Relaxed surfaces of MnGeNi6 (Fm-3m)

Miller indices refer to the conventional cell with roughly a = 7.1 Å. A slab's termination, or an adsorbate's site, needn't be the most stable one. Unless it was free, the lattice is the bulk crystal's, which may come from another functional.

A (111) slab (3 Ge, 3 Mn and 18 Ni atoms, net moment 20.6 μB), relaxed in r2SCAN with the first 8 atoms held:
24
Lattice="5.0105 0 0 -2.5053 4.3393 0 0 0 24.5077" pbc="T T F"
Ni 0 1.446 11.231
Ge 2.505 1.446 11.231
Ni -1.253 3.616 11.231
Ni 1.253 3.616 11.231
Ni 1.253 0.723 13.277
Ni 3.758 0.723 13.277
Mn 0 2.893 13.277
Ni 2.505 2.893 13.277
Ge 0 2.893 7.117
Ni 1.264 0.73 7.179
Ni 3.746 0.73 7.179
Ni 2.505 2.879 7.179
Mn 0 0 9.185
Ni -1.251 2.17 9.184
Ni 1.251 2.17 9.184
Ni 0 4.338 9.184
Ge 0 0 15.281
Ni 2.505 0.018 15.329
Ni 1.268 2.161 15.329
Ni 3.742 2.161 15.329
Ni 0 1.44 17.285
Ni -1.258 3.619 17.285
Ni 1.258 3.619 17.285
Mn 2.505 1.446 17.531

A (331) slab (7 Ge, 7 Mn and 42 Ni atoms, net moment 48.3 μB), relaxed in r2SCAN with the first 20 atoms held:
56
Lattice="5.0105 0 0 2.5053 10.9202 0 0 0 25.6594" pbc="T T F"
Ni 1.253 2.586 11.204
Ni 3.758 2.586 11.204
Ni 2.505 8.046 11.204
Mn 5.011 8.046 11.204
Ni 2.505 4.598 12.017
Ge 5.011 4.598 12.017
Ni 3.758 10.058 12.017
Ni 6.263 10.058 12.017
Ni 2.505 1.149 12.83
Mn 5.011 1.149 12.83
Ni 3.758 6.61 12.83
Ni 6.263 6.61 12.83
Ni 1.253 3.161 13.643
Ni 3.758 3.161 13.643
Ge 2.505 8.621 13.643
Ni 5.011 8.621 13.643
Mn 2.505 5.173 14.455
Ni 5.011 5.173 14.455
Ni 3.758 10.633 14.455
Ni 6.263 10.633 14.455
Ni 2.505 3.466 7.223
Ge 5.011 3.523 7.276
Mn 2.505 10.894 7.864
Ni 3.759 5.483 8.015
Ni 6.262 5.483 8.015
Ni 2.505 0.047 8.135
Ni 1.239 2.008 8.733
Ni 3.771 2.008 8.733
Ge 2.505 7.493 8.735
Ni 5.011 7.454 8.78
Ni 3.746 9.45 9.53
Ni 6.275 9.45 9.53
Mn 2.505 4.017 9.585
Ni 5.011 4.047 9.636
Ni 5.011 0.563 10.348
Ni 3.754 6.052 10.395
Ni 6.267 6.052 10.395
Ge 2.505 0.57 10.453
Ge 2.505 1.724 15.234
Ni 3.762 7.199 15.245
Ni 6.259 7.199 15.245
Ni 5.011 1.733 15.295
Ni 1.237 3.731 16.07
Ni 3.774 3.731 16.07
Ni 2.505 9.234 16.113
Mn 5.011 9.232 16.133
Ni 1.256 0.325 16.853
Ni 3.755 0.325 16.853
Ni 2.505 5.775 16.88
Ge 5.011 5.789 16.923
Ni 2.505 2.317 17.632
Ni 3.744 7.742 17.588
Ni 6.277 7.742 17.588
Mn 5.011 2.23 17.858
Ni 1.255 4.3 18.359
Ni 3.755 4.3 18.359

A (100) slab (3 Ge, 3 Mn and 18 Ni atoms, net moment 20.4 μB), relaxed in r2SCAN with the first 8 atoms held:
24
Lattice="5.0105 0 0 0 5.0105 0 0 0 23.1375" pbc="T T F"
Ni 1.253 1.253 10.683
Ni 3.758 1.253 10.683
Ni 1.253 3.758 10.683
Ni 3.758 3.758 10.683
Ge 0 0 12.454
Ni 2.505 0 12.454
Ni 0 2.505 12.454
Mn 2.505 2.505 12.454
Ni 1.259 1.259 7.207
Ni 3.751 1.259 7.207
Ni 1.259 3.751 7.207
Ni 3.751 3.751 7.207
Mn 0 0 8.888
Ni 2.505 0 8.902
Ni 0 2.505 8.902
Ge 2.505 2.505 8.925
Ni 1.242 1.242 14.221
Ni 3.769 1.242 14.221
Ni 1.242 3.769 14.221
Ni 3.769 3.769 14.221
Ni 2.505 0 15.905
Ni 0 2.505 15.905
Ge 2.505 2.505 15.953
Mn 0 0 16.093

A (110) slab (5 Ge, 5 Mn and 30 Ni atoms, net moment 34.6 μB), relaxed in r2SCAN:
40
Lattice="5.0105 0 0 0 7.086 0 0 0 26.8063" pbc="T T F"
Ni 1.242 1.835 7.336
Ni 3.768 1.835 7.336
Mn 0 6.975 8.249
Ni 2.505 0.024 8.427
Ge 0 3.643 8.401
Ni 2.505 3.573 8.434
Ni 1.259 5.323 9.62
Ni 3.752 5.323 9.62
Ni 1.237 1.751 9.661
Ni 3.774 1.751 9.661
Ni 0 3.535 10.897
Mn 2.505 3.535 10.895
Ni 0 7.077 10.871
Ge 2.505 7.057 10.921
Ni 1.257 1.757 12.148
Ni 3.754 1.757 12.148
Ni 1.247 5.299 12.151
Ni 3.764 5.299 12.151
Ge 0 3.513 13.403
Ni 2.505 3.531 13.403
Mn 0 7.075 13.403
Ni 2.505 7.071 13.403
Ni 1.257 1.757 14.659
Ni 3.754 1.757 14.659
Ni 1.247 5.299 14.655
Ni 3.764 5.299 14.655
Ni 0 3.535 15.909
Mn 2.505 3.535 15.911
Ni 0 7.077 15.936
Ge 2.505 7.057 15.885
Ni 1.237 1.751 17.145
Ni 3.774 1.751 17.145
Ni 1.259 5.323 17.187
Ni 3.752 5.323 17.187
Ni 2.505 0.024 18.379
Ge 0 3.643 18.405
Ni 2.505 3.573 18.372
Mn 0 6.975 18.557
Ni 1.242 1.835 19.47
Ni 3.768 1.835 19.47
